Relaxed structures from a DFT study of an Al dangling bond (backed by three N) near the interface of Si3N4 on the polar faces of Al0.25Ga0.75N

They can include metastable forms and reference structures, such as a clean host or a free molecule. Learned potentials proposed many of the starting structures, and made any amorphous part.

A reaction's end (Al20Ga55H23N146Si50), relaxed in r2SCAN:
294
Lattice="11.4786 0 0 -0.4415 11.4701 0 -0.3003 -0.2072 23.7841" pbc="T T T"
H 7.274 10.322 0.018
N 10.196 1.2 0.476
N 0.041 6.63 0.54
N 9.172 4.407 0.68
N 6.989 1.981 0.783
N 3.83 2.715 0.833
N 0.748 3.521 0.839
N 6.088 5.027 0.766
N 2.124 8.898 0.837
N 10.562 9.681 0.817
N 4.302 11.08 0.777
N 1.635 0.418 0.944
N 3.1 5.805 0.943
N 8.303 7.371 0.917
N 5.242 8.043 0.906
N 7.467 10.424 1.004
Ga 8.74 2.498 1.242
Ga 10.14 7.857 1.328
Al 9.249 10.969 1.311
Ga 6.534 0.278 1.421
Ga 3.358 0.895 1.436
Al 0.404 1.679 1.354
Ga 5.686 3.189 1.395
Ga 10.95 4.872 1.398
Ga 7.834 5.572 1.443
Al 4.763 6.269 1.446
Ga 1.79 7.049 1.372
Al 0.839 10.189 1.409
Ga 2.578 4.098 1.455
Ga 6.986 8.633 1.538
Ga 3.901 9.331 1.493
N 9.229 10.939 3.229
N 0.359 1.756 3.271
N 8.791 2.516 3.251
N 10.966 4.846 3.31
N 10.104 7.843 3.288
N 0.863 10.078 3.321
N 6.527 0.207 3.369
N 3.491 0.957 3.384
N 5.661 3.322 3.355
N 2.576 4.058 3.403
N 7.825 5.548 3.366
N 4.825 6.33 3.369
N 1.736 7.113 3.37
N 6.948 8.614 3.446
N 3.897 9.322 3.418
Ga 1.685 0.447 3.919
Ga 10.099 1.243 3.94
Ga 6.997 2.015 3.928
Ga 9.203 4.288 3.949
Al 3.042 5.83 3.923
Ga 10.549 9.65 3.926
Ga 3.902 2.756 3.988
Ga 0.805 3.519 3.966
Al 6.088 5.058 3.971
Ga -0.032 6.61 3.99
Ga 8.334 7.344 3.972
Al 5.217 8.079 4.01
Al 2.137 8.857 3.994
Ga 7.456 10.435 3.964
Ga 4.344 11.146 4.032
N 1.696 0.463 5.894
N 10.1 1.23 5.893
N 6.989 1.961 5.899
N 3.896 2.754 5.932
N 0.777 3.545 5.922
N 9.256 4.303 5.899
N 6.109 5.045 5.857
N 3 5.845 5.85
N -0.028 6.559 5.941
N 8.339 7.362 5.908
N 5.194 8.131 5.889
N 2.166 8.855 5.896
N 10.541 9.653 5.878
N 7.425 10.457 5.916
N 4.371 11.132 5.986
Al 6.552 0.216 6.527
Ga 8.762 2.502 6.509
Ga 5.672 3.262 6.534
Ga 2.57 4.054 6.527
Al 10.986 4.803 6.524
Ga 7.877 5.56 6.494
Ga 4.777 6.322 6.516
Al 1.723 7.098 6.492
Ga 10.116 7.875 6.53
Ga 6.98 8.645 6.499
Al 3.896 9.367 6.52
Ga 9.215 10.917 6.536
Ga 3.455 0.968 6.565
Ga 0.388 1.74 6.561
Ga 0.835 10.147 6.551
N 6.545 0.218 8.43
N 8.758 2.507 8.449
N 10.998 4.791 8.421
N 7.832 5.558 8.429
N 1.729 7.101 8.382
N 6.95 8.627 8.442
N 3.926 9.33 8.41
N 3.427 1.007 8.535
N 0.423 1.701 8.534
N 5.634 3.288 8.493
N 2.612 4.011 8.493
N 4.831 6.32 8.474
N 10.112 7.914 8.472
N 0.852 10.196 8.526
N 9.22 10.915 8.484
Ga 9.202 4.315 9.028
Al 6.112 5.038 9.049
Ga -0.035 6.605 9.029
Ga 8.32 7.363 9.014
Al 5.229 8.094 9.028
Ga 10.086 1.237 9.102
Ga 6.984 2.001 9.095
Al 3.904 2.767 9.107
Ga 0.842 3.516 9.146
Ga 3.025 5.822 9.089
Ga 2.159 8.861 9.116
Ga 7.439 10.408 9.076
Ga 4.32 11.133 9.05
Al 1.721 0.456 9.175
Ga 10.564 9.696 9.191
N 6.134 5.011 10.938
N 8.351 7.386 10.922
N 5.22 8.096 10.914
N 10.063 1.298 11.036
N 3.909 2.779 11.018
N 9.196 4.317 10.95
N 2.971 5.856 11.036
N -0.012 6.646 10.952
N 7.451 10.408 11.031
N 4.28 11.046 10.994
N 1.709 0.459 11.116
N 7.04 1.981 11.066
N 2.188 8.813 11.084
N 0.817 3.49 11.155
N 10.568 9.762 11.211
Ga 10.965 4.872 11.533
Ga 6.491 0.155 11.585
Ga 3.521 0.973 11.645
Al 8.789 2.582 11.577
Ga 7.865 5.628 11.583
Ga 4.794 6.283 11.556
Ga 10.103 7.907 11.606
Ga 6.993 8.603 11.566
Al 3.939 9.269 11.614
Al 0.336 1.696 11.671
Ga 5.688 3.248 11.652
Al 1.673 7.08 11.681
Ga 2.602 4.087 11.788
Ga 9.138 11.033 11.766
Ga 0.948 10.115 11.877
H 0.041 1.388 13.223
H 4.088 1.158 13.292
H 2.356 2.222 13.279
N 6.109 -0.092 13.398
N 8.944 2.951 13.382
N 5.02 6.129 13.45
H 1.865 1.687 13.464
N 10.79 5.21 13.457
N 8.076 5.779 13.496
N 9.993 7.827 13.499
N 6.984 8.293 13.453
N 1.39 7.165 13.55
N 4.056 8.701 13.559
N 5.58 3.178 13.705
N 2.952 4.334 13.666
N 9.022 -0.006 13.8
N 1.575 9.845 13.823
H -0.021 4.542 13.876
Si 9.143 4.57 13.935
H 4.266 9.638 13.945
H 6.547 3.404 13.963
Si 8.395 7.423 14.009
Si 5.492 7.633 14.044
Si -0.216 6.849 14.121
Si 4.565 4.676 14.206
Si 5.504 1.278 14.34
H 0.401 2.65 14.306
Si 2.385 8.351 14.321
H 9.325 10.977 14.349
Si 6.954 11.171 14.482
Si 8.805 1.721 14.556
N 0.537 3.389 15.002
N 7.21 1.375 15.083
Si 2.165 3.909 15.117
Si 0.874 10.593 15.123
N 1.495 0.794 15.396
N 10.649 10.632 15.547
N 9.19 4.326 15.603
N 3.351 2.724 15.687
N 8.461 7.856 15.719
N 4.625 0.426 15.751
N 10.065 1.835 15.773
N 5.685 7.655 15.757
N 6.589 10.175 15.798
N 4.702 4.829 15.941
N -0.387 6.793 15.874
Si 10.597 3.454 16.03
N 2.803 8.046 16.009
Si -0.137 0.798 16.142
Si 3.008 1.164 16.146
H 9.031 5.12 16.209
N 1.942 5.25 16.253
Si 7.032 8.587 16.302
Si 4.528 3.329 16.818
Si 9.8 7.584 16.756
Si 4.366 7.925 16.751
N 1.273 10.015 16.76
Si 5.256 10.859 16.769
H 6.387 2.026 16.887
Si 0.491 5.748 17.01
Si 3.441 5.385 17.054
Si -0.377 10.194 17.167
N 4.241 9.568 17.396
N 11.062 4.204 17.47
Si 2.504 9.161 17.457
N 5.679 2.341 17.559
H 6.804 6.044 17.695
N 2.586 1.344 17.794
N 10.292 8.91 17.807
N -0.162 0.313 17.869
N 9.392 6.431 17.946
N 6.848 0.115 18.03
N 3.49 3.989 18.043
N 4.049 6.695 17.953
N 7.08 8.76 18.015
H 2.019 0.612 18.195
N 0.599 6.741 18.448
H 8.741 2.133 18.498
Si 7.921 5.99 18.651
Si 7.363 10.355 18.738
Si 2.662 2.727 18.792
Si 10.053 3.881 18.911
Si 5.911 1.272 18.999
N 9.63 2.201 18.988
N 8.347 4.425 19.197
Si 10.56 6.507 19.23
N 2.1 8.844 19.195
Si 10.348 0.68 19.286
N 8.968 10.665 19.372
Si 10.101 9.291 19.508
Si 6.494 8.121 19.578
Si 4.268 6.276 19.676
N 4.971 -0.062 19.811
N 1.284 3.023 19.82
Si 1.599 7.263 19.797
N 10.92 4.973 19.937
N 3.792 2.305 19.989
N 5.417 4.902 20.018
N 2.558 5.853 20.129
N 7.492 6.857 20.107
N 4.886 7.92 20.129
N 6.387 2.477 20.219
N 9.895 7.765 20.18
N 6.63 9.751 20.177
Si 7.103 4.042 20.292
N 2.134 0.315 20.368
Si 1.711 10.059 20.44
Si 1.117 4.648 20.469
N -0.035 9.884 20.462
Si 4.885 3.37 20.608
Si 3.767 0.742 20.652
Si 4.775 9.736 20.659
Si 1.12 1.593 20.909
N 10.98 0.932 21.002
H -0.393 10.7 20.975
Si 8.688 7.369 21.328
N 0.703 7.365 21.42
H 0.162 8.23 21.379
N 3.132 9.875 21.534
Si 7.254 10.092 21.774
N 8.361 0.281 22.02
N 7.344 4.315 22.033
N 0.77 4.826 22.185
N 9.542 6.026 22.221
N 8.2 8.744 22.18
N 4.066 0.941 22.332
N 4.505 3.646 22.268
N 5.525 10.146 22.265
H 7.558 0.824 22.359
Si 9.801 1.255 22.376
N 1.662 2.294 22.396
N 10.103 3.034 22.381
H 5.472 6.14 22.393
Si -0.166 6.239 22.503
Si 8.953 4.402 22.689
Si 5.762 4.749 22.795
Si 4.044 10.827 22.811
Si 3.418 2.412 22.896
Si 0.366 3.348 22.898
H 1.9 8.671 23.6
H 10.21 9.451 23.577
H 7.946 7.323 23.69
H 4.971 7.895 23.67

A reaction's end (Al20Ga55H23N146Si50), relaxed in HSE06:
294
Lattice="11.4786 0 0 -0.4415 11.4701 0 -0.3003 -0.2072 23.7841" pbc="T T T"
H 7.296 10.32 0.02
N 10.197 1.202 0.476
N 0.038 6.632 0.533
N 9.172 4.409 0.678
N 6.992 1.981 0.798
N 3.832 2.716 0.83
N 0.75 3.523 0.836
N 6.088 5.027 0.761
N 2.124 8.902 0.842
N 10.563 9.683 0.825
N 4.305 11.078 0.77
N 8.305 7.374 0.918
N 5.244 8.044 0.911
N 1.636 0.418 0.956
N 3.1 5.808 0.96
N 7.471 10.423 1.007
Ga 8.743 2.499 1.243
Ga 10.14 7.86 1.331
Al 9.252 10.971 1.319
Ga 6.538 0.276 1.421
Ga 3.363 0.895 1.433
Al 0.406 1.68 1.355
Ga 5.688 3.192 1.394
Ga 10.951 4.874 1.391
Ga 7.833 5.575 1.438
Al 4.764 6.27 1.45
Ga 1.788 7.053 1.369
Al 0.839 10.191 1.421
Ga 2.579 4.096 1.454
Ga 6.987 8.633 1.542
Ga 3.901 9.331 1.493
N 9.229 10.939 3.235
N 0.359 1.758 3.271
N 8.793 2.517 3.251
N 10.964 4.848 3.304
N 10.103 7.843 3.29
N 0.862 10.078 3.328
N 6.528 0.207 3.369
N 3.495 0.956 3.379
N 5.664 3.323 3.353
N 2.577 4.056 3.401
N 7.826 5.549 3.362
N 4.829 6.331 3.37
N 1.734 7.116 3.365
N 6.949 8.616 3.449
N 3.899 9.323 3.418
Ga 1.688 0.449 3.912
Ga 10.099 1.244 3.939
Ga 6.999 2.015 3.925
Ga 9.202 4.288 3.946
Al 3.043 5.833 3.913
Ga 10.548 9.649 3.928
Ga 3.906 2.756 3.983
Ga 0.804 3.523 3.96
Al 6.09 5.057 3.971
Ga -0.031 6.61 3.985
Ga 8.331 7.343 3.973
Al 5.217 8.08 4.011
Al 2.141 8.856 3.993
Ga 7.454 10.436 3.967
Ga 4.346 11.145 4.032
N 3.003 5.848 5.84
N 1.697 0.463 5.887
N 10.099 1.23 5.891
N 6.991 1.96 5.898
N 3.9 2.751 5.923
N 0.777 3.547 5.915
N 9.252 4.301 5.895
N 6.109 5.044 5.856
N -0.028 6.562 5.933
N 8.336 7.36 5.908
N 5.195 8.131 5.89
N 2.167 8.854 5.894
N 10.537 9.653 5.879
N 7.425 10.457 5.919
N 4.371 11.131 5.982
Al 6.55 0.215 6.529
Ga 8.764 2.5 6.51
Ga 5.672 3.26 6.529
Ga 2.576 4.056 6.508
Al 10.982 4.806 6.511
Ga 7.875 5.559 6.494
Ga 4.777 6.322 6.511
Al 1.725 7.096 6.484
Ga 10.114 7.873 6.524
Ga 6.978 8.645 6.501
Al 3.898 9.366 6.52
Ga 0.835 10.148 6.541
Ga 9.213 10.919 6.539
Ga 3.456 0.966 6.558
Ga 0.388 1.74 6.55
N 6.54 0.218 8.433
N 10.988 4.799 8.403
N 7.83 5.552 8.43
N 1.73 7.097 8.375
N 6.949 8.627 8.445
N 3.927 9.33 8.41
N 3.427 1.003 8.52
N 0.422 1.707 8.524
N 8.762 2.502 8.454
N 5.636 3.285 8.488
N 2.624 4.015 8.465
N 4.832 6.318 8.471
N 10.105 7.907 8.462
N 0.851 10.192 8.512
N 9.214 10.917 8.492
Ga 9.202 4.311 9.026
Al 6.11 5.034 9.049
Ga -0.036 6.606 9.018
Ga 8.316 7.358 9.012
Al 5.227 8.092 9.027
Ga 10.093 1.238 9.104
Ga 6.984 2 9.091
Al 3.901 2.761 9.096
Ga 0.851 3.537 9.095
Ga 3.028 5.819 9.085
Ga 2.158 8.858 9.104
Ga 7.428 10.409 9.08
Ga 4.314 11.135 9.062
Al 1.722 0.454 9.157
Ga 10.562 9.685 9.173
N 6.131 5.001 10.943
N -0.014 6.646 10.942
N 8.342 7.378 10.921
N 5.216 8.088 10.915
N 3.904 2.769 10.997
N 9.2 4.311 10.952
N 2.973 5.85 11.033
N 7.43 10.412 11.046
N 4.266 11.049 11.003
N 1.687 0.459 11.082
N 10.085 1.3 11.059
N 7.043 1.98 11.062
N 0.835 3.541 11.07
N 2.183 8.807 11.074
N 10.558 9.736 11.171
Ga 10.971 4.874 11.518
Ga 6.465 0.169 11.596
Al 0.382 1.77 11.576
Al 8.791 2.578 11.583
Ga 5.671 3.23 11.627
Ga 7.864 5.618 11.582
Ga 4.788 6.274 11.557
Ga 10.099 7.896 11.594
Ga 6.987 8.594 11.565
Al 3.93 9.265 11.603
Ga 3.477 0.971 11.699
Al 1.672 7.073 11.675
Ga 9.14 11.02 11.725
Ga 2.608 4.069 11.774
Ga 0.944 10.115 11.851
H 0.075 0.242 13.25
H 0.367 1.805 13.16
H 3.704 1.127 13.285
H -0.573 10.98 13.277
N 6.077 0.028 13.426
N 8.933 2.942 13.39
N 10.797 5.195 13.45
N 8.082 5.769 13.497
N 5.01 6.099 13.455
N 1.391 7.148 13.549
N 9.991 7.815 13.491
N 6.977 8.273 13.451
N 4.057 8.68 13.557
N 5.559 3.14 13.728
N 2.939 4.282 13.658
N 8.985 0.008 13.823
N 1.578 9.815 13.835
H 6.529 3.389 13.949
H -0.017 4.534 13.878
Si 9.153 4.562 13.931
H 4.259 9.613 13.949
Si 8.396 7.412 14.008
Si 5.488 7.609 14.043
Si -0.217 6.838 14.114
Si 4.541 4.651 14.213
H 0.448 2.687 14.304
Si 2.384 8.337 14.322
H 9.262 10.974 14.382
Si 5.584 1.356 14.455
Si 6.929 11.202 14.497
Si 8.819 1.728 14.581
N 0.55 3.404 15.033
Si 2.169 3.913 15.13
Si 0.89 10.585 15.13
N 7.235 1.399 15.16
N 1.503 0.796 15.378
N 9.201 4.314 15.599
N 10.664 10.629 15.579
N 3.358 2.74 15.704
N 8.463 7.863 15.715
N 4.642 0.47 15.773
N 10.095 1.833 15.768
N 5.688 7.652 15.755
N 6.57 10.181 15.79
N 4.69 4.832 15.947
N -0.393 6.79 15.869
Si 10.612 3.457 16.035
N 2.808 8.042 16.014
Si 3.005 1.18 16.141
Si -0.113 0.795 16.155
H 9.036 5.104 16.206
N 1.942 5.26 16.261
Si 7.03 8.594 16.291
Si 4.521 3.341 16.841
Si 9.803 7.588 16.754
Si 4.373 7.928 16.75
N 1.29 10.027 16.771
Si 5.256 10.868 16.782
H 6.4 2.054 16.924
Si 0.483 5.751 17.01
Si 3.435 5.397 17.06
Si -0.358 10.197 17.187
N 4.241 9.572 17.387
N 11.057 4.215 17.476
Si 2.512 9.156 17.457
N 5.676 2.358 17.58
H 6.806 6.053 17.698
N 2.576 1.362 17.787
N 10.303 8.908 17.811
N -0.145 0.318 17.883
N 9.396 6.435 17.946
N 6.835 0.123 18.035
N 4.054 6.703 17.956
N 7.077 8.772 18.007
N 3.488 4.007 18.061
H 2.024 0.625 18.196
N 0.599 6.745 18.445
H 8.725 2.148 18.564
Si 7.926 5.996 18.652
Si 7.36 10.364 18.734
Si 2.665 2.733 18.797
Si 10.056 3.893 18.913
Si 5.895 1.283 19.01
N 9.643 2.212 18.99
N 8.35 4.433 19.203
Si 10.563 6.516 19.232
N 2.106 8.843 19.193
Si 10.356 0.687 19.291
N 8.968 10.674 19.363
Si 10.099 9.296 19.504
Si 6.496 8.127 19.57
Si 4.269 6.281 19.676
N 4.973 -0.063 19.812
N 1.295 3.032 19.829
Si 1.598 7.264 19.792
N 10.926 4.982 19.939
N 3.809 2.295 19.979
N 5.418 4.908 20.031
N 2.559 5.861 20.13
N 7.491 6.863 20.102
N 4.89 7.928 20.124
N 6.391 2.487 20.224
N 9.891 7.772 20.181
N 6.633 9.755 20.172
Si 7.098 4.058 20.296
N 2.133 0.319 20.361
N -0.031 9.889 20.45
Si 1.715 10.062 20.43
Si 1.121 4.66 20.471
Si 4.889 3.369 20.611
Si 3.766 0.733 20.655
Si 4.779 9.742 20.654
Si 1.125 1.6 20.909
N 10.986 0.934 21.008
H -0.385 10.703 20.964
Si 8.683 7.371 21.324
N 0.693 7.361 21.404
H 0.148 8.221 21.354
N 3.137 9.89 21.523
Si 7.257 10.091 21.769
N 8.371 0.275 22.025
N 7.343 4.323 22.034
N 0.769 4.828 22.185
N 9.538 6.027 22.217
N 8.191 8.74 22.179
H 7.566 0.822 22.345
N 4.063 0.942 22.332
N 4.503 3.644 22.267
N 5.528 10.151 22.256
Si 9.808 1.253 22.383
N 1.664 2.297 22.397
N 10.104 3.033 22.385
H 5.458 6.139 22.392
Si -0.174 6.237 22.494
Si 8.953 4.403 22.689
Si 5.758 4.75 22.79
Si 4.049 10.83 22.805
Si 3.418 2.413 22.894
Si 0.364 3.348 22.897
H 1.893 8.685 23.606
H 10.215 9.46 23.588
H 7.951 7.332 23.693
H 4.974 7.889 23.677

A reaction's end (Al20Ga55H23N146Si50), relaxed in HSE06:
294
Lattice="11.4786 0 0 -0.4415 11.4701 0 -0.3003 -0.2072 23.7841" pbc="T T T"
H 7.295 10.32 0.02
N 10.197 1.202 0.476
N 0.038 6.632 0.533
N 9.172 4.408 0.678
N 6.992 1.981 0.798
N 3.831 2.715 0.83
N 0.75 3.523 0.836
N 6.088 5.027 0.761
N 2.123 8.902 0.842
N 10.563 9.683 0.825
N 4.305 11.077 0.77
N 8.304 7.374 0.918
N 5.244 8.043 0.911
N 1.636 0.417 0.956
N 3.1 5.808 0.96
N 7.471 10.422 1.007
Ga 8.743 2.499 1.243
Ga 10.139 7.859 1.331
Al 9.252 10.971 1.319
Ga 6.538 0.276 1.422
Ga 3.363 0.894 1.433
Al 0.405 1.679 1.355
Ga 5.687 3.192 1.394
Ga 10.951 4.873 1.391
Ga 7.832 5.574 1.438
Al 4.764 6.27 1.45
Ga 1.788 7.052 1.369
Al 0.839 10.191 1.421
Ga 2.579 4.096 1.454
Ga 6.987 8.632 1.542
Ga 3.901 9.33 1.493
N 9.228 10.939 3.235
N 0.358 1.758 3.271
N 8.793 2.516 3.251
N 10.964 4.848 3.304
N 10.102 7.843 3.29
N 0.862 10.077 3.328
N 6.528 0.206 3.369
N 3.495 0.956 3.379
N 5.663 3.323 3.353
N 2.576 4.056 3.401
N 7.826 5.548 3.362
N 4.828 6.331 3.37
N 1.734 7.115 3.365
N 6.949 8.615 3.449
N 3.899 9.322 3.418
Ga 1.688 0.448 3.912
Ga 10.099 1.244 3.939
Ga 6.999 2.014 3.925
Ga 9.202 4.288 3.946
Al 3.043 5.832 3.913
Ga 10.547 9.649 3.928
Ga 3.906 2.756 3.983
Ga 0.804 3.523 3.96
Al 6.089 5.057 3.971
Ga -0.032 6.61 3.985
Ga 8.331 7.342 3.973
Al 5.217 8.08 4.011
Al 2.14 8.855 3.993
Ga 7.454 10.436 3.967
Ga 4.346 11.144 4.032
N 3.003 5.847 5.84
N 1.697 0.463 5.887
N 10.099 1.229 5.891
N 6.991 1.959 5.898
N 3.899 2.751 5.923
N 0.777 3.547 5.915
N 9.252 4.3 5.895
N 6.109 5.043 5.856
N -0.028 6.561 5.933
N 8.336 7.36 5.908
N 5.195 8.131 5.89
N 2.167 8.854 5.894
N 10.537 9.652 5.879
N 7.425 10.456 5.919
N 4.371 11.131 5.982
Al 6.55 0.214 6.529
Ga 8.764 2.5 6.51
Ga 5.671 3.259 6.529
Ga 2.576 4.056 6.508
Al 10.982 4.806 6.511
Ga 7.875 5.558 6.494
Ga 4.777 6.322 6.511
Al 1.725 7.095 6.484
Ga 10.114 7.872 6.524
Ga 6.978 8.645 6.501
Al 3.898 9.366 6.52
Ga 0.835 10.147 6.541
Ga 9.213 10.919 6.539
Ga 3.456 0.966 6.558
Ga 0.388 1.739 6.55
N 6.54 0.217 8.433
N 10.988 4.798 8.403
N 7.83 5.552 8.43
N 1.73 7.096 8.375
N 6.949 8.627 8.445
N 3.926 9.33 8.41
N 3.427 1.003 8.52
N 0.422 1.706 8.524
N 8.762 2.502 8.454
N 5.636 3.284 8.488
N 2.623 4.014 8.465
N 4.832 6.318 8.471
N 10.105 7.906 8.462
N 0.85 10.191 8.512
N 9.214 10.917 8.492
Ga 9.202 4.311 9.026
Al 6.11 5.034 9.049
Ga -0.036 6.605 9.018
Ga 8.315 7.358 9.012
Al 5.227 8.091 9.027
Ga 10.093 1.237 9.104
Ga 6.984 1.999 9.091
Al 3.901 2.761 9.096
Ga 0.851 3.537 9.095
Ga 3.027 5.819 9.085
Ga 2.158 8.858 9.104
Ga 7.428 10.409 9.08
Ga 4.314 11.134 9.062
Al 1.722 0.454 9.157
Ga 10.562 9.685 9.173
N 6.131 5 10.943
N -0.014 6.645 10.942
N 8.342 7.377 10.921
N 5.215 8.087 10.915
N 3.904 2.769 10.997
N 9.199 4.311 10.952
N 2.972 5.849 11.033
N 7.43 10.412 11.046
N 4.266 11.048 11.003
N 1.686 0.458 11.082
N 10.085 1.3 11.059
N 7.042 1.98 11.062
N 0.835 3.54 11.07
N 2.183 8.807 11.074
N 10.557 9.736 11.171
Ga 10.971 4.873 11.518
Ga 6.465 0.169 11.596
Al 0.382 1.769 11.577
Al 8.79 2.578 11.583
Ga 5.671 3.229 11.627
Ga 7.864 5.618 11.583
Ga 4.788 6.273 11.557
Ga 10.098 7.895 11.594
Ga 6.986 8.594 11.565
Al 3.93 9.264 11.603
Ga 3.476 0.97 11.699
Al 1.672 7.073 11.675
Ga 9.14 11.02 11.726
Ga 2.608 4.068 11.774
Ga 0.944 10.114 11.851
H 0.073 0.239 13.249
H 0.367 1.804 13.161
H 3.704 1.126 13.285
H -0.574 10.978 13.277
N 6.076 0.028 13.427
N 8.932 2.941 13.39
N 10.797 5.194 13.45
N 8.082 5.768 13.497
N 5.01 6.099 13.455
N 1.391 7.147 13.549
N 9.991 7.814 13.491
N 6.977 8.272 13.451
N 4.057 8.68 13.557
N 5.559 3.139 13.728
N 2.939 4.282 13.658
N 8.985 0.008 13.823
N 1.578 9.815 13.835
H 6.529 3.389 13.949
H -0.017 4.534 13.878
Si 9.152 4.562 13.931
H 4.259 9.612 13.949
Si 8.395 7.411 14.008
Si 5.488 7.608 14.043
Si -0.217 6.838 14.114
Si 4.541 4.651 14.214
H 0.448 2.686 14.305
Si 2.384 8.336 14.322
H 9.262 10.973 14.382
Si 5.583 1.356 14.455
Si 6.928 11.202 14.497
Si 8.818 1.728 14.581
N 0.55 3.404 15.033
Si 2.169 3.913 15.13
Si 0.89 10.585 15.13
N 7.235 1.398 15.16
N 1.503 0.796 15.378
N 9.201 4.314 15.599
N 10.664 10.629 15.579
N 3.358 2.74 15.704
N 8.462 7.863 15.715
N 4.641 0.47 15.773
N 10.094 1.833 15.768
N 5.687 7.651 15.755
N 6.57 10.181 15.79
N 4.689 4.832 15.947
N -0.393 6.79 15.869
Si 10.611 3.456 16.035
N 2.808 8.042 16.014
Si 3.004 1.179 16.141
Si -0.113 0.795 16.155
H 9.035 5.103 16.206
N 1.941 5.259 16.261
Si 7.029 8.594 16.291
Si 4.521 3.341 16.841
Si 9.802 7.587 16.754
Si 4.373 7.928 16.75
N 1.29 10.028 16.772
Si 5.256 10.868 16.782
H 6.4 2.054 16.925
Si 0.483 5.75 17.01
Si 3.434 5.396 17.06
Si -0.358 10.197 17.187
N 4.241 9.572 17.387
N 11.056 4.215 17.476
Si 2.512 9.156 17.457
N 5.676 2.358 17.58
H 6.806 6.053 17.698
N 2.576 1.362 17.787
N 10.303 8.908 17.811
N -0.146 0.318 17.883
N 9.396 6.434 17.946
N 6.835 0.123 18.035
N 4.054 6.702 17.956
N 7.077 8.772 18.007
N 3.488 4.006 18.061
H 2.024 0.625 18.196
N 0.599 6.744 18.445
H 8.721 2.148 18.572
Si 7.926 5.996 18.652
Si 7.36 10.364 18.734
Si 2.665 2.732 18.797
Si 10.055 3.893 18.913
Si 5.894 1.283 19.01
N 9.643 2.211 18.991
N 8.35 4.433 19.202
Si 10.563 6.516 19.231
N 2.106 8.842 19.193
Si 10.356 0.686 19.291
N 8.968 10.673 19.363
Si 10.099 9.296 19.504
Si 6.495 8.127 19.57
Si 4.269 6.281 19.676
N 4.973 -0.064 19.812
N 1.295 3.031 19.83
Si 1.598 7.263 19.792
N 10.926 4.981 19.939
N 3.809 2.294 19.978
N 5.418 4.907 20.03
N 2.559 5.86 20.129
N 7.491 6.862 20.102
N 4.889 7.928 20.124
N 6.391 2.487 20.224
N 9.891 7.772 20.181
N 6.633 9.755 20.172
Si 7.098 4.058 20.296
N 2.133 0.318 20.361
N -0.031 9.888 20.45
Si 1.714 10.062 20.43
Si 1.12 4.659 20.471
Si 4.888 3.368 20.611
Si 3.766 0.733 20.655
Si 4.779 9.742 20.654
Si 1.124 1.599 20.909
N 10.986 0.933 21.008
H -0.386 10.703 20.964
Si 8.683 7.371 21.324
N 0.692 7.361 21.404
H 0.148 8.221 21.354
N 3.137 9.889 21.523
Si 7.257 10.09 21.769
N 8.371 0.274 22.025
N 7.342 4.323 22.034
N 0.769 4.827 22.185
N 9.538 6.027 22.217
N 8.191 8.739 22.179
H 7.566 0.821 22.346
N 4.063 0.941 22.332
N 4.503 3.643 22.267
N 5.528 10.15 22.256
Si 9.808 1.253 22.382
N 1.664 2.296 22.397
N 10.104 3.032 22.385
H 5.458 6.139 22.392
Si -0.174 6.237 22.493
Si 8.953 4.403 22.689
Si 5.758 4.749 22.79
Si 4.049 10.829 22.805
Si 3.417 2.413 22.894
Si 0.364 3.348 22.896
H 1.892 8.684 23.606
H 10.215 9.459 23.587
H 7.95 7.332 23.693
H 4.974 7.888 23.677
